Relaxed structures: R-3m Sb2Te3(0001) on P43212 ZnP2(001)

5 cells of Sb2Te3(0001) on 3 of ZnP2(001), with [10-10] along [110]; the film is strained by −0.2% and −4.0% in the plane and +2.2% along its normal. The learned potential PET-MAD placed the film on the substrate, for up to three pairs of terminations. DFT then relaxed up to 6 Å on each side of the interface, with the rest of the substrate held and the rest of the film rigid, and the same atoms of each slab alone.

The interface (48 P, 30 Sb, 45 Te and 24 Zn atoms), relaxed in r2SCAN+rVV10:
147
Lattice="5.0366 5.0366 0 -10.0732 5.0366 0 0 0 61.44" pbc="T T F"
P -1.406 1.012 6.815
P -6.443 6.048 6.815
P -1.406 6.048 6.815
Zn -8.041 4.403 7.223
Zn -3.005 4.403 7.223
Zn 2.032 4.403 7.223
P 0.034 0.035 8.21
P -2.405 2.392 8.165
P -5.003 5.072 8.21
P 0.034 5.072 8.21
P -7.441 7.429 8.165
P -2.405 7.429 8.165
P 0.971 1.59 9.408
P -4.066 6.626 9.408
P 0.971 6.626 9.408
Zn -5.735 3.268 9.555
Zn -0.698 3.268 9.555
Zn -5.735 8.305 9.555
Zn -8.33 5.718 11.407
Zn -3.293 5.718 11.407
Zn 1.743 5.718 11.407
P -6.642 4.037 11.561
P -1.606 4.037 11.561
P 3.431 4.037 11.561
P -2.477 2.422 12.79
P -5.078 4.94 12.755
P -0.042 4.94 12.755
P -7.513 7.459 12.79
P -2.477 7.459 12.79
P -5.078 9.977 12.755
P -0.913 1.519 13.984
P -5.949 6.556 13.984
P -0.913 6.556 13.984
Zn -4.262 3.2 14.138
Zn 0.775 3.2 14.138
Zn -4.262 8.236 14.138
Zn -6.873 5.811 15.999
Zn -1.837 5.811 15.999
Zn 3.2 5.811 15.999
P -3.518 4.124 16.153
P 1.519 4.124 16.153
P -3.518 9.161 16.153
P -2.615 2.56 17.347
P 2.422 2.56 17.347
P -2.615 7.597 17.347
P -5.133 4.995 17.382
P -0.096 4.995 17.382
P 4.94 4.995 17.382
P -6.027 3.422 18.576
P -0.998 3.429 18.587
P -6.037 8.465 18.582
Zn 0.681 1.746 18.72
Zn -4.354 6.779 18.726
Zn 0.688 6.771 18.738
Zn -6.789 4.346 20.571
Zn -1.752 4.337 20.611
Zn 3.265 4.34 20.591
P -8.469 6.016 20.713
P -3.442 6.021 20.733
P 1.57 6.016 20.772
P -10.019 5.071 21.901
P -5.015 5.118 21.925
P -2.624 2.619 22.008
P 2.445 2.6 21.975
P 0.028 5.083 21.993
P -2.606 7.665 21.956
Zn -0.681 1.909 23.085
Zn -0.724 7.002 23.143
P 0.989 3.54 23.249
P -4.087 3.614 23.242
Zn -5.707 7.001 23.152
P -4.012 8.666 23.258
Te 0.475 0.972 25.913
Te -2.407 3.941 25.918
Te 1.53 5.063 25.941
Te -1.47 7.905 25.922
Te -5.585 6.915 25.965
Sb -4.164 2.266 27.672
Sb -0.16 3.289 27.655
Sb 3.842 4.332 27.678
Sb -7.234 5.282 27.744
Sb -3.126 6.244 27.685
Te -1.852 1.556 29.692
Te 2.191 2.531 29.71
Te -4.931 4.608 29.738
Te -0.864 5.606 29.689
Te -3.91 8.58 29.712
Sb 0.434 0.838 31.726
Sb -2.587 3.86 31.726
Sb 1.442 4.868 31.726
Sb -5.609 6.882 31.726
Sb -1.58 7.89 31.726
Te -4.279 2.171 33.465
Te -0.25 3.178 33.465
Te 3.779 4.186 33.465
Te -7.301 5.193 33.465
Te -3.272 6.2 33.465
Te -1.876 1.553 36.567
Te 2.153 2.56 36.567
Te -4.898 4.575 36.567
Te -0.869 5.582 36.567
Te -3.891 8.604 36.567
Sb 0.462 0.864 38.303
Sb -2.56 3.886 38.303
Sb 1.469 4.893 38.303
Sb -5.582 6.908 38.303
Sb -1.553 7.915 38.303
Te -4.253 2.197 40.32
Te -0.224 3.204 40.32
Te 3.805 4.212 40.32
Te -7.276 5.219 40.32
Te -3.246 6.226 40.32
Sb -1.916 1.51 42.338
Sb 2.113 2.517 42.338
Sb -4.938 4.532 42.338
Sb -0.909 5.539 42.338
Sb -3.93 8.561 42.338
Te 0.421 0.828 44.077
Te -2.6 3.85 44.077
Te 1.429 4.857 44.077
Te -5.622 6.872 44.077
Te -1.593 7.879 44.077
Te -4.226 2.224 47.179
Te -0.197 3.232 47.179
Te 3.832 4.239 47.179
Te -7.248 5.246 47.179
Te -3.219 6.254 47.179
Sb -1.889 1.536 48.915
Sb 2.141 2.543 48.915
Sb -4.91 4.558 48.915
Sb -0.881 5.565 48.915
Sb -3.903 8.587 48.915
Te 0.426 0.834 50.923
Te -2.596 3.856 50.923
Te 1.433 4.863 50.923
Te -5.618 6.878 50.923
Te -1.589 7.885 50.923
Sb -0.276 3.151 52.937
Sb 3.753 4.159 52.937
Sb -7.327 5.166 52.937
Sb -3.298 6.173 52.937
Sb 0.732 7.181 52.937
Te -1.975 1.454 54.669
Te 2.055 2.461 54.669
Te -4.997 4.476 54.669
Te -0.967 5.483 54.669
Te -3.989 8.505 54.669

The strained slab of R-3m Sb2Te3(0001) alone (30 Sb and 45 Te atoms), relaxed in r2SCAN+rVV10:
75
Lattice="5.0366 5.0366 0 -10.0732 5.0366 0 0 0 43.2" pbc="T T F"
Te 0.508 0.922 7.25
Te -2.516 3.942 7.251
Te 1.515 4.952 7.251
Te -5.537 6.967 7.25
Te -1.508 7.973 7.253
Sb -4.212 2.244 8.983
Sb -0.183 3.253 8.981
Sb 3.848 4.259 8.982
Sb -7.235 5.268 8.982
Sb -3.206 6.272 8.982
Te -1.893 1.544 10.997
Te 2.136 2.55 10.998
Te -4.915 4.565 10.998
Te -0.886 5.572 10.998
Te -3.908 8.594 10.998
Sb 0.422 0.831 13.007
Sb -2.6 3.853 13.007
Sb 1.429 4.861 13.007
Sb -5.622 6.875 13.007
Sb -1.593 7.883 13.007
Te -4.292 2.164 14.746
Te -0.263 3.171 14.746
Te 3.767 4.179 14.746
Te -7.314 5.186 14.746
Te -3.285 6.193 14.746
Te -1.889 1.546 17.848
Te 2.141 2.553 17.848
Te -4.911 4.568 17.848
Te -0.881 5.575 17.848
Te -3.903 8.597 17.848
Sb 0.449 0.857 19.584
Sb -2.573 3.879 19.584
Sb 1.457 4.886 19.584
Sb -5.595 6.901 19.584
Sb -1.565 7.908 19.584
Te -4.266 2.19 21.601
Te -0.237 3.197 21.601
Te 3.792 4.205 21.601
Te -7.288 5.212 21.601
Te -3.259 6.219 21.601
Sb -1.928 1.503 23.619
Sb 2.101 2.51 23.619
Sb -4.95 4.525 23.619
Sb -0.921 5.532 23.619
Sb -3.943 8.554 23.619
Te 0.409 0.821 25.358
Te -2.613 3.843 25.358
Te 1.416 4.85 25.358
Te -5.635 6.865 25.358
Te -1.606 7.872 25.358
Te -4.239 2.217 28.46
Te -0.21 3.225 28.46
Te 3.82 4.232 28.46
Te -7.261 5.239 28.46
Te -3.232 6.247 28.46
Sb -1.901 1.529 30.196
Sb 2.128 2.536 30.196
Sb -4.923 4.551 30.196
Sb -0.894 5.558 30.196
Sb -3.916 8.58 30.196
Te 0.413 0.827 32.205
Te -2.609 3.849 32.205
Te 1.421 4.856 32.205
Te -5.631 6.871 32.205
Te -1.601 7.878 32.205
Sb -0.288 3.144 34.218
Sb 3.741 4.152 34.218
Sb -7.34 5.159 34.218
Sb -3.31 6.166 34.218
Sb 0.719 7.173 34.218
Te -1.987 1.447 35.95
Te 2.042 2.454 35.95
Te -5.009 4.469 35.95
Te -0.98 5.476 35.95
Te -4.002 8.498 35.95
